Relaxed structures from a DFT study of C on O's site in a stack of amorphous Ta2O5 between TiN(001) electrodes with 5.2 more O per nm²

They can include metastable forms and reference structures, such as a clean host or a free molecule. Learned potentials proposed many of the starting structures, and made any amorphous part.

A periodic cell (CN65O111Ta40Ti65), relaxed in r2SCAN:
282
Lattice="10.79 0 0 0 10.79 0 -1.1909 1.031 29.9205" pbc="T T T"
Ti 10.373 7.947 0.025
Ti 9.568 1.379 0.057
Ti 7.053 2.944 0.129
Ti 0.528 3.817 0.125
Ti 6.277 7.179 0.122
Ti 1.256 10.463 0.125
N 7.49 0.902 0.327
N 0.891 1.758 0.322
N 4.984 2.557 0.294
N 9.152 3.376 0.339
N 2.538 4.245 0.252
N 6.699 5.04 0.316
N 0.019 5.91 0.282
N 4.153 6.761 0.287
N 8.331 7.55 0.269
N 1.717 8.419 0.308
N 5.871 9.248 0.309
N 9.993 10.046 0.324
N 3.335 0.127 0.415
Ti 5.433 0.507 0.421
N 7.072 2.991 2.35
N 0.447 3.835 2.33
N 4.589 4.663 2.341
Ti 0.014 5.91 2.339
N 2.094 6.318 2.334
Ti 4.159 6.723 2.336
N 6.253 7.137 2.32
N 10.399 7.971 2.331
N 1.259 10.468 2.338
Ti 3.297 0.106 2.419
N 5.424 0.513 2.363
Ti 7.543 0.909 2.412
N 9.577 1.339 2.359
Ti 0.869 1.763 2.379
N 2.926 2.181 2.41
Ti 4.961 2.635 2.404
Ti 9.154 3.422 2.392
Ti 2.521 4.241 2.352
Ti 6.679 5.084 2.351
N 8.741 5.482 2.361
Ti 8.334 7.552 2.359
Ti 1.706 8.383 2.357
N 3.763 8.811 2.356
Ti 5.838 9.175 2.402
N 7.915 9.632 2.352
Ti 9.988 10.044 2.371
Ti 5.435 0.51 4.458
N 7.498 0.924 4.524
Ti 9.552 1.341 4.493
N 0.841 1.759 4.5
N 4.999 2.589 4.505
Ti 7.065 3 4.501
N 9.141 3.415 4.532
Ti 0.426 3.842 4.488
N 2.511 4.251 4.46
Ti 4.582 4.665 4.499
N 6.66 5.072 4.511
Ti 8.732 5.486 4.492
N 0.009 5.901 4.47
Ti 2.079 6.322 4.497
N 4.168 6.733 4.464
Ti 6.253 7.143 4.463
N 8.315 7.559 4.485
Ti 10.384 7.966 4.502
N 1.672 8.397 4.457
Ti 3.749 8.806 4.507
N 5.837 9.217 4.489
Ti 7.919 9.64 4.495
N 9.975 10.057 4.497
Ti 1.245 10.467 4.478
N 3.336 10.883 4.505
Ti 2.929 2.176 4.555
Ti 1.655 8.427 6.541
N 5.417 0.51 6.617
Ti 0.796 1.74 6.635
Ti 5.004 2.602 6.601
Ti 9.125 3.412 6.598
Ti 2.495 4.25 6.563
N 8.712 5.478 6.641
Ti -0.053 5.878 6.593
N 2.077 6.327 6.596
Ti 4.213 6.708 6.561
N 6.239 7.144 6.627
Ti 8.28 7.534 6.62
N 10.37 7.988 6.623
N 3.751 8.802 6.598
Ti 5.847 9.219 6.587
N 7.907 9.637 6.646
Ti 9.963 10.107 6.618
N 1.252 10.479 6.623
Ti 3.333 10.889 6.587
Ti 7.509 0.919 6.657
N 9.546 1.359 6.656
N 2.917 2.169 6.673
N 7.071 3.007 6.694
N 0.408 3.829 6.656
N 4.58 4.66 6.661
Ti 6.665 5.1 6.667
N 2.509 4.259 8.602
N -0.02 5.905 8.641
N 1.645 8.418 8.583
N 5.819 9.214 8.614
N 7.458 0.889 8.708
N 0.862 1.755 8.666
Ti 2.962 2.14 8.686
N 4.96 2.585 8.745
Ti 2.062 6.375 8.717
N 4.156 6.72 8.659
N 8.299 7.531 8.691
Ti 10.407 8 8.738
Ti 3.728 8.765 8.71
N 9.973 10.102 8.726
N 3.342 10.888 8.661
Ti 6.963 2.999 8.828
N 6.614 5.107 8.77
Ti 0.554 3.878 8.89
Ti 7.917 9.635 8.949
Ti 5.424 0.438 8.971
N 9.186 3.457 9.009
Ti 4.45 4.701 8.991
Ti 6.196 7.167 9.049
Ti 1.255 10.462 8.999
Ti 8.729 5.567 9.243
Ti 9.59 1.38 9.294
C 8.438 3.172 10.165
O 3.606 8.824 10.539
O 2.006 6.406 10.552
O -0.389 7.978 10.594
O 0.789 3.798 10.673
O 7.74 9.53 10.741
O 1.62 10.462 10.748
O 5.233 11.028 10.734
O 6.167 7.426 10.811
O 3.903 4.588 10.876
O 10.323 1.433 10.982
O 8.977 5.746 11.036
O 3.241 1.765 11.196
Ta 3.472 10.433 11.436
O 6.075 3.055 11.691
Ta 9.962 7.172 12.147
Ta 0.539 2.561 12.174
Ta 4.241 3.107 12.189
Ta 2.334 5.597 12.15
Ta 6.757 8.73 12.201
Ta 7.923 3.522 12.304
O 4.831 9.39 12.644
O 9.86 3.447 12.838
O 2.21 3.678 12.768
O 0.541 5.96 12.757
O 8.269 7.743 12.848
O 3.131 7.025 12.985
O 0.031 8.673 13.027
O 7.279 5.013 13.245
O 2.655 9.946 13.201
O 7.135 10.307 13.235
O 1.033 1.111 13.315
O 4.544 4.785 13.361
O 7.77 2.147 13.58
O 5.795 7.485 13.621
O 4.373 2.065 13.83
Ta 0.763 10.078 13.986
Ta 3.881 8.455 14.121
O 9.666 10.768 14.059
Ta 5.846 5.706 14.417
Ta 7.979 11.281 14.6
O 1.887 8.397 14.893
O 4.382 6.812 15.436
O 5.908 3.946 15.518
O 4.436 9.681 15.477
Ta 4.802 2.453 15.627
O 6.212 1.029 15.685
O 7.448 9.662 15.715
O 7.252 6.276 15.815
O 9.873 7.872 15.769
O 0.617 10.301 15.888
O 3.223 3.432 16.021
O 1.096 5.751 16.202
O 9.017 1.075 16.421
O 0.738 2.627 16.51
Ta 0.956 7.579 16.452
Ta 8.124 8.055 16.495
Ta 5.536 10.272 17.005
Ta 0.211 0.979 17.067
Ta 1.925 4.216 17.213
O 5.93 8.367 17.194
O 4.347 1.321 17.267
O 2.669 7.956 17.301
O 7.831 3.289 17.473
Ta 4.294 6.966 17.489
O 5.486 5.439 17.579
Ta 7.285 5.099 17.678
O 3.064 5.499 17.906
O 8.55 6.539 17.882
O 8.701 8.984 17.992
O 1.702 11.235 18.121
O 6.882 11.11 18.173
Ta 8.221 1.608 18.27
O 0.264 7.718 18.259
O 4.25 10.065 18.556
O 10.026 1.175 18.713
O 2.645 2.93 18.68
O 0.582 4.335 18.654
Ta 3.252 1.06 19.076
O 4.682 7.524 19.224
Ta 9.488 7.733 19.379
O 7.194 5.075 19.518
O 8.103 2.32 20.038
O 7.51 7.915 20.131
Ta 1.274 3.585 20.234
O 4.754 1.279 20.315
Ta 3.744 8.814 20.273
O 9.341 6.27 20.493
O 2.628 10.394 20.573
O 1.957 1.804 20.68
O 9.742 9.06 20.779
O 2.45 4.785 20.922
Ta 7.298 6.248 21.141
O 2.817 7.458 21.087
O 7.123 10.583 21.14
O -0.379 3.409 21.162
O 5.414 5.944 21.367
O 4.888 9.249 21.619
Ta 8.582 3.047 21.757
Ta 8.161 9.188 21.814
Ta 5.686 0.855 21.961
Ta 3.634 5.896 22.141
O 8.008 4.737 22.196
O 6.756 2.283 22.289
Ta 2.109 11.506 22.384
O 7.537 7.558 22.605
O 4.014 1.431 22.886
O 0.453 11.048 23.038
O 4.012 4.324 23.137
O 1.86 5.97 23.198
O 9.21 2.138 23.281
O 1.834 2.414 23.272
O 8.838 10.075 23.315
O 4.27 7.263 23.362
O 2.873 9.946 23.388
O 5.843 10.409 23.549
Ta 4.475 9.113 23.75
Ta 3.339 2.947 24.335
Ta 9.721 11.459 24.38
Ta 1.375 5.91 24.934
O 0.438 7.632 25.012
O 5.141 3.061 25.304
O 2.412 4.246 25.299
O 0.3 1.359 25.549
O -0.271 5.063 25.455
O 4.584 8.734 25.604
O 8.368 1.243 25.738
O 3.001 1.469 25.685
O 7.836 4.276 25.894
O 9.551 9.998 25.87
O 5.455 5.935 26.014
O 2.626 6.861 26.014
O 1.307 9.839 26.341
Ta 6.053 4.192 26.399
O 9.184 7.22 26.427
Ta -0.094 8.57 26.534
Ta 9.144 5.43 26.729
Ta 4.295 7.209 26.758
Ta 1.663 11.686 26.833
Ta 8.756 11.217 27.405
O 1.838 2.535 28.055
O 7.593 6.016 28.075
O 0.737 7.633 28.07
O 7.029 10.735 28.108
O -0.13 11.49 28.141
O 8.477 2.205 28.212
O 5.783 3.761 28.166
O -0.686 4.84 28.209
O 3.621 5.888 28.156
O 4.974 8.176 28.221
O 9.304 9.273 28.165
O 2.676 10.57 28.224
Ti 1.778 3.085 29.731
Ti 7.539 6.405 29.779
Ti 0.928 7.425 29.84
Ti 3.396 5.686 29.883
Ti 2.605 9.948 29.862
Ti 6.711 10.683 29.9

A periodic cell (CN65O111Ta40Ti65), relaxed in r2SCAN:
282
Lattice="10.79 0 0 0 10.79 0 -1.1909 1.031 29.9205" pbc="T T T"
Ti 9.616 1.374 0.042
Ti 10.414 7.935 0.02
Ti 7.093 2.935 0.104
Ti 0.572 3.812 0.108
Ti 6.317 7.173 0.1
Ti 1.299 10.46 0.118
N 2.579 4.237 0.231
N 7.53 0.895 0.311
N 0.934 1.751 0.304
N 5.029 2.551 0.272
N 9.194 3.368 0.316
N 6.74 5.033 0.293
N 0.061 5.905 0.263
N 4.195 6.758 0.265
N 8.373 7.541 0.254
N 1.761 8.411 0.293
N 5.911 9.241 0.292
N 10.034 10.041 0.309
N 3.38 0.121 0.397
Ti 5.472 0.502 0.403
N 5.47 0.506 2.344
N 9.623 1.333 2.342
N 7.12 2.985 2.32
N 0.492 3.828 2.308
Ti 2.575 4.235 2.331
N 4.635 4.659 2.307
Ti 6.719 5.074 2.32
N 8.786 5.476 2.335
Ti 0.068 5.901 2.324
N 2.142 6.312 2.313
Ti 4.201 6.717 2.317
N 6.297 7.132 2.302
Ti 8.38 7.541 2.339
N 10.445 7.964 2.311
Ti 1.75 8.377 2.338
N 3.809 8.805 2.34
N 7.96 9.626 2.334
N 1.305 10.46 2.321
Ti 3.346 0.096 2.402
Ti 7.592 0.91 2.393
Ti 0.913 1.758 2.367
N 2.976 2.174 2.39
Ti 5.009 2.626 2.381
Ti 9.197 3.417 2.362
Ti 5.884 9.171 2.385
Ti 10.033 10.038 2.357
Ti 5.479 0.506 4.437
N 2.562 4.244 4.44
N 0.058 5.894 4.442
N 4.22 6.725 4.448
Ti 6.303 7.137 4.444
N 1.723 8.387 4.44
N 7.543 0.919 4.503
Ti 9.601 1.342 4.483
N 0.894 1.749 4.474
Ti 2.978 2.172 4.533
N 5.05 2.584 4.488
Ti 7.114 3.001 4.473
N 9.195 3.41 4.487
Ti 0.477 3.835 4.468
Ti 4.64 4.66 4.458
N 6.706 5.065 4.483
Ti 8.774 5.471 4.464
Ti 2.135 6.31 4.477
N 8.362 7.551 4.465
Ti 10.426 7.955 4.482
Ti 3.81 8.796 4.489
N 5.884 9.211 4.476
Ti 7.953 9.628 4.474
N 10.022 10.049 4.472
Ti 1.307 10.46 4.456
N 3.388 10.877 4.488
Ti 0.014 5.879 6.548
Ti 1.714 8.413 6.529
N 5.473 0.512 6.61
Ti 7.553 0.924 6.637
Ti 0.852 1.721 6.577
N 2.977 2.162 6.642
Ti 5.094 2.609 6.609
N 7.121 3.002 6.636
Ti 9.155 3.423 6.609
N 0.471 3.823 6.611
Ti 2.576 4.248 6.551
N 4.643 4.651 6.62
N 8.764 5.481 6.601
N 2.134 6.313 6.582
Ti 4.262 6.696 6.555
N 6.289 7.138 6.607
Ti 8.324 7.528 6.605
N 10.42 7.973 6.599
N 3.805 8.792 6.587
Ti 5.899 9.224 6.584
N 7.954 9.633 6.623
Ti 10.01 10.071 6.574
N 1.304 10.464 6.598
Ti 3.393 10.876 6.573
N 9.599 1.345 6.66
Ti 6.71 5.079 6.682
N 0.916 1.729 8.623
Ti 2.975 2.148 8.637
N 2.571 4.243 8.579
N 0.029 5.886 8.617
N 4.211 6.697 8.643
N 1.696 8.388 8.562
N 5.867 9.222 8.602
N 3.394 10.882 8.645
N 7.555 0.892 8.708
N 5.023 2.595 8.714
N 9.186 3.448 8.733
N 6.694 5.14 8.733
Ti 2.121 6.329 8.705
N 8.344 7.531 8.661
Ti -0.344 7.976 8.697
Ti 3.784 8.758 8.694
N 10.023 10.073 8.689
Ti 0.49 3.864 8.798
Ti 7.108 3.017 8.931
Ti 1.296 10.447 8.949
Ti 5.472 0.476 8.984
Ti 9.665 1.345 8.999
Ti 6.261 7.147 9.022
Ti 7.956 9.648 8.964
Ti 4.511 4.649 9.083
Ti 8.811 5.511 9.193
O 3.609 8.804 10.525
O 0.771 3.755 10.594
O 2.075 6.338 10.559
O -0.383 7.92 10.57
O 7.737 9.517 10.747
O 1.592 10.455 10.709
O 5.213 11.037 10.73
O 10.06 1.553 10.834
O 6.161 7.428 10.798
C 6.918 3.043 10.921
O 3.984 4.525 10.9
O 8.985 5.625 11.011
O 3.17 1.73 11.205
Ta 3.451 10.413 11.409
O 5.898 2.889 11.818
Ta 0.407 2.516 12.015
Ta 9.937 7.133 12.112
Ta 2.357 5.625 12.203
Ta 6.726 8.71 12.19
Ta 4.009 3.054 12.303
Ta 7.945 3.589 12.615
O 4.795 9.425 12.649
O 2.109 3.651 12.722
O 0.543 5.966 12.752
O 8.228 7.693 12.803
O 9.857 3.494 12.852
O 3.066 7.126 12.983
O -0.042 8.656 13.014
O 0.915 1.071 13.151
O 2.602 9.973 13.187
O 7.104 10.304 13.233
O 7.095 5.084 13.327
O 4.296 4.849 13.413
O 5.72 7.51 13.648
O 7.678 2.206 13.834
O 4.245 2.036 13.927
Ta 0.685 10.083 13.95
Ta 3.821 8.527 14.131
O 9.596 10.768 14.073
Ta 5.655 5.743 14.482
Ta 7.904 11.237 14.65
O 1.809 8.435 14.899
O 5.8 3.962 15.521
O 4.264 6.866 15.465
O 4.358 9.726 15.512
O 6.129 1.014 15.742
Ta 4.729 2.447 15.701
O 7.367 9.637 15.737
O 7.131 6.298 15.849
O 9.805 7.884 15.775
O 0.579 10.378 15.848
O 3.148 3.436 16.074
O 1.034 5.766 16.195
O 8.953 1.048 16.457
O 0.646 2.657 16.532
Ta 0.895 7.595 16.452
Ta 8.059 8.032 16.506
Ta 0.15 0.996 17.081
Ta 5.452 10.274 17.066
Ta 1.837 4.237 17.235
O 5.828 8.377 17.234
O 4.284 1.347 17.341
O 2.588 7.984 17.321
O 7.733 3.283 17.481
Ta 4.206 6.985 17.536
O 5.392 5.45 17.59
Ta 7.196 5.098 17.695
O 2.971 5.522 17.937
O 8.493 6.514 17.881
O 8.62 8.964 18.008
O 1.638 11.249 18.139
O 6.819 11.1 18.212
Ta 8.154 1.608 18.291
O 0.191 7.724 18.256
O 4.161 10.071 18.594
O 9.96 1.181 18.733
O 2.56 2.948 18.705
O 0.507 4.36 18.68
Ta 3.172 1.082 19.12
O 4.591 7.529 19.267
Ta 9.424 7.726 19.389
O 7.114 5.08 19.529
O 8.049 2.335 20.051
O 7.457 7.912 20.144
O 4.697 1.275 20.334
Ta 1.221 3.609 20.255
Ta 3.662 8.834 20.311
O 9.279 6.255 20.495
O 2.545 10.413 20.606
O 1.916 1.833 20.713
O 9.698 9.044 20.79
O 2.407 4.811 20.925
O 2.746 7.481 21.133
O 7.087 10.579 21.144
O -0.428 3.42 21.184
Ta 7.25 6.251 21.162
O 5.368 5.959 21.377
O 4.828 9.282 21.633
Ta 8.534 3.049 21.777
Ta 8.123 9.192 21.834
Ta 5.647 0.845 21.972
O 7.952 4.737 22.216
Ta 3.592 5.903 22.156
O 6.718 2.272 22.303
Ta 2.071 11.516 22.413
O 7.491 7.562 22.62
O 3.987 1.435 22.902
O 0.412 11.051 23.043
O 3.987 4.328 23.134
O 1.828 5.95 23.209
O 9.175 2.146 23.296
O 1.806 2.423 23.3
O 8.802 10.083 23.324
O 4.232 7.275 23.375
O 2.834 9.963 23.422
O 5.817 10.403 23.558
Ta 4.437 9.121 23.775
Ta 3.332 2.946 24.344
Ta 9.697 11.465 24.393
Ta 1.373 5.901 24.951
O 0.444 7.626 25.008
O 5.147 3.056 25.283
O 2.421 4.245 25.322
O -0.27 5.051 25.451
O 0.291 1.356 25.551
O 4.57 8.745 25.619
O 8.352 1.234 25.748
O 3.003 1.465 25.679
O 7.847 4.27 25.874
O 9.555 9.993 25.867
O 5.47 5.932 25.988
O 2.636 6.86 26.014
O 1.314 9.835 26.325
Ta 6.065 4.187 26.375
O 9.195 7.215 26.419
Ta -0.084 8.566 26.53
Ta 9.146 5.426 26.727
Ta 4.308 7.193 26.756
Ta 1.665 11.677 26.828
Ta 8.775 11.206 27.409
O 1.861 2.53 28.042
O 5.813 3.748 28.141
O 3.654 5.88 28.144
O 7.61 6.008 28.063
O 0.764 7.627 28.054
O 7.055 10.725 28.106
O -0.101 11.48 28.135
O 8.514 2.202 28.2
O -0.663 4.837 28.194
O 5.018 8.165 28.205
O 9.335 9.265 28.157
O 2.699 10.559 28.204
Ti 1.816 3.079 29.717
Ti 7.579 6.401 29.77
Ti 0.969 7.42 29.822
Ti 2.646 9.941 29.844
Ti 3.436 5.678 29.881
Ti 6.75 10.678 29.903

A periodic cell (CN65O111Ta40Ti65), relaxed in r2SCAN:
282
Lattice="10.79 0 0 0 10.79 0 -1.1909 1.031 29.9205" pbc="T T T"
Ti 9.551 1.346 0.042
Ti 10.352 7.911 0.014
Ti 7.037 2.908 0.09
Ti 0.51 3.779 0.112
Ti 6.262 7.158 0.121
Ti 1.252 10.435 0.139
N 2.524 4.207 0.241
N 7.473 0.873 0.313
N 0.877 1.729 0.306
N 4.969 2.532 0.277
N 9.132 3.339 0.331
N 6.681 4.996 0.308
N -0.001 5.88 0.269
N 4.136 6.728 0.27
N 8.315 7.517 0.255
N 1.705 8.381 0.287
N 5.854 9.208 0.286
N 9.969 10.013 0.305
N 3.317 0.093 0.385
Ti 5.407 0.467 0.4
N 5.408 0.479 2.344
N 7.052 2.955 2.346
N 0.431 3.801 2.319
Ti 2.512 4.21 2.332
N 4.57 4.63 2.337
Ti 6.658 5.034 2.333
N 8.725 5.447 2.339
Ti -0.005 5.865 2.319
N 2.079 6.281 2.318
Ti 4.144 6.698 2.312
N 6.234 7.101 2.305
Ti 8.317 7.502 2.346
N 10.382 7.935 2.314
Ti 1.693 8.343 2.334
N 3.746 8.773 2.333
N 7.896 9.598 2.336
Ti 9.968 10.011 2.345
N 1.24 10.43 2.311
Ti 7.517 0.887 2.39
N 9.56 1.299 2.355
Ti 0.845 1.729 2.361
N 2.913 2.147 2.396
Ti 4.953 2.585 2.365
Ti 9.132 3.393 2.38
Ti 5.816 9.159 2.375
Ti 3.291 10.856 2.394
Ti 5.405 0.465 4.415
N 2.494 4.215 4.441
N 4.148 6.698 4.445
Ti 6.23 7.108 4.44
N 1.659 8.357 4.437
Ti 1.244 10.428 4.428
N 7.471 0.881 4.484
Ti 9.539 1.286 4.515
N 0.834 1.717 4.469
Ti 2.911 2.147 4.54
N 4.973 2.554 4.477
Ti 7.033 2.967 4.544
N 9.126 3.375 4.499
Ti 0.427 3.798 4.486
Ti 4.556 4.638 4.51
N 6.637 5.042 4.488
Ti 8.712 5.464 4.471
N -0.008 5.867 4.453
Ti 2.064 6.282 4.478
N 8.297 7.523 4.464
Ti 10.369 7.936 4.49
Ti 3.738 8.758 4.485
N 5.815 9.177 4.469
Ti 7.892 9.585 4.479
N 9.96 10.007 4.45
N 3.32 10.846 4.484
Ti 9.119 3.415 6.516
Ti 2.443 4.229 6.543
Ti 1.661 8.385 6.529
Ti 9.967 10.013 6.541
N 5.395 0.474 6.597
Ti 7.455 0.868 6.598
Ti 0.808 1.665 6.58
N 2.901 2.132 6.63
Ti 4.989 2.543 6.591
Ti 6.664 5.077 6.63
N 8.698 5.44 6.647
Ti -0.072 5.855 6.58
N 2.056 6.289 6.591
Ti 4.19 6.71 6.554
N 6.219 7.112 6.609
Ti 8.253 7.488 6.583
N 10.356 7.935 6.598
N 3.735 8.767 6.587
Ti 5.815 9.178 6.566
N 7.885 9.592 6.617
N 1.241 10.428 6.579
Ti 3.318 10.828 6.562
N 9.526 1.305 6.651
N 7.05 2.979 6.669
N 0.39 3.781 6.655
N 4.552 4.632 6.668
N 0.822 1.668 8.631
Ti 2.931 2.121 8.616
N 2.465 4.214 8.632
N 4.146 6.706 8.646
N 1.642 8.383 8.571
N 5.802 9.182 8.603
N 3.322 10.865 8.648
N 7.436 0.892 8.67
Ti 9.579 1.147 8.7
N 4.959 2.552 8.719
Ti 6.881 2.999 8.669
N -0.04 5.829 8.655
Ti 2.026 6.313 8.711
N 8.269 7.512 8.693
Ti 10.389 8.001 8.682
Ti 3.712 8.724 8.712
N 9.976 10.026 8.687
Ti 0.55 3.804 8.792
Ti 4.444 4.678 8.774
N 6.618 5.064 8.794
Ti 5.427 0.426 8.928
Ti 7.856 9.58 8.897
Ti 1.282 10.45 9.017
Ti 6.184 7.134 9.079
N 9.041 3.424 9.187
Ti 8.739 5.608 9.226
C 8.857 2.907 10.447
O 3.59 8.855 10.546
O 2.07 6.407 10.551
O -0.383 7.923 10.58
O 9.341 1.73 10.681
O 0.787 3.4 10.679
O 7.737 9.542 10.711
O 5.242 11.037 10.698
O 6.142 7.444 10.84
O 1.609 10.539 10.763
O 3.88 4.592 10.958
O 8.946 5.664 11.049
O 3.352 1.809 11.37
Ta 3.5 10.476 11.435
O 6.23 3.132 11.67
Ta 10 7.12 12.118
Ta 4.411 3.182 12.186
Ta 2.534 5.714 12.163
Ta 6.796 8.777 12.18
Ta 0.771 2.855 12.419
Ta 8.008 3.59 12.489
O 0.646 5.941 12.676
O 4.845 9.481 12.655
O 8.305 7.777 12.79
O 9.921 3.564 12.958
O 2.292 3.831 12.983
O 3.203 7.202 12.959
O 0.06 8.625 13.04
O 0.918 1.118 13.073
O 2.668 10.06 13.229
O 7.148 10.377 13.225
O 7.331 5.109 13.342
O 4.602 4.916 13.363
O 7.782 2.246 13.747
O 5.84 7.602 13.675
O 4.495 2.22 13.891
Ta 0.752 10.094 13.921
O 9.668 10.776 14.031
Ta 3.913 8.591 14.168
Ta 5.87 5.836 14.464
Ta 7.995 11.283 14.626
O 1.915 8.467 14.914
O 4.397 6.91 15.463
O 4.473 9.795 15.514
O 5.964 4.066 15.591
O 6.255 1.081 15.748
Ta 4.888 2.549 15.692
O 7.507 9.684 15.713
O 9.933 7.951 15.804
O 0.682 10.459 15.795
O 7.282 6.369 15.852
O 3.287 3.498 16.068
O 1.143 5.801 16.193
O 9.069 1.098 16.425
O 0.78 2.72 16.451
Ta 1.005 7.62 16.478
Ta 8.184 8.11 16.531
Ta 0.261 1.076 17.029
Ta 5.546 10.358 17.087
Ta 1.974 4.283 17.24
O 5.937 8.451 17.234
O 4.399 1.404 17.333
O 2.7 8.043 17.332
O 7.861 3.325 17.485
Ta 4.332 7.059 17.527
O 5.517 5.538 17.625
Ta 7.309 5.142 17.684
O 3.09 5.58 17.93
O 8.598 6.559 17.899
O 8.742 9.018 18.037
O 1.737 11.296 18.088
O 6.943 11.133 18.206
Ta 8.274 1.656 18.283
O 0.301 7.726 18.284
O 0.594 4.383 18.648
O 4.25 10.127 18.59
O -0.693 1.301 18.698
O 2.656 2.992 18.698
Ta 3.25 1.123 19.103
O 4.695 7.597 19.27
Ta 9.525 7.734 19.413
O 7.228 5.091 19.522
O 8.12 2.326 20.054
O 7.535 7.916 20.134
Ta 1.258 3.629 20.242
O 4.748 1.306 20.344
Ta 3.707 8.86 20.302
O 9.369 6.284 20.532
O 2.585 10.438 20.573
O 1.959 1.857 20.685
O 9.757 9.077 20.797
O 2.439 4.826 20.927
O 2.804 7.491 21.108
O -0.389 3.447 21.172
Ta 7.294 6.26 21.157
O 7.107 10.581 21.159
O 5.415 5.958 21.369
O 4.846 9.321 21.643
Ta 8.577 3.063 21.781
Ta 8.163 9.198 21.82
Ta 5.674 0.86 21.989
O 7.993 4.752 22.216
Ta 3.631 5.912 22.159
O 6.76 2.283 22.299
Ta 2.084 11.527 22.388
O 7.524 7.573 22.61
O 4.002 1.449 22.898
O 0.425 11.07 23.011
O 4.002 4.342 23.144
O 1.861 5.986 23.204
O 9.21 2.165 23.298
O 1.816 2.434 23.277
O 8.824 10.085 23.321
O 4.272 7.294 23.361
O 2.84 9.976 23.407
O 5.823 10.426 23.587
Ta 4.444 9.142 23.779
Ta 3.324 2.949 24.345
Ta 9.701 11.468 24.395
Ta 1.357 5.913 24.936
O 0.405 7.623 24.999
O 5.138 3.061 25.286
O 2.405 4.253 25.305
O -0.283 5.05 25.447
O 0.298 1.344 25.538
O 4.543 8.744 25.623
O 8.362 1.244 25.741
O 2.987 1.473 25.684
O 7.824 4.264 25.865
O 9.531 9.989 25.866
O 5.439 5.932 25.99
O 2.598 6.869 26.016
O 1.285 9.821 26.33
Ta 6.046 4.193 26.381
O 9.16 7.202 26.42
Ta -0.115 8.557 26.532
Ta 9.128 5.414 26.718
Ta 4.276 7.193 26.757
Ta 1.652 11.667 26.836
Ta 8.751 11.192 27.409
O 1.82 2.518 28.039
O 5.767 3.729 28.141
O 3.607 5.861 28.137
O 7.565 5.973 28.061
O 0.715 7.603 28.055
O 7.017 10.708 28.094
O -0.142 11.467 28.128
O 8.46 2.186 28.202
O -0.704 4.817 28.198
O 4.976 8.139 28.215
O 9.291 9.247 28.152
O 2.675 10.543 28.2
Ti 1.756 3.059 29.72
Ti 7.52 6.371 29.77
Ti 0.908 7.395 29.828
Ti 2.587 9.913 29.84
Ti 3.382 5.654 29.867
Ti 6.697 10.648 29.885
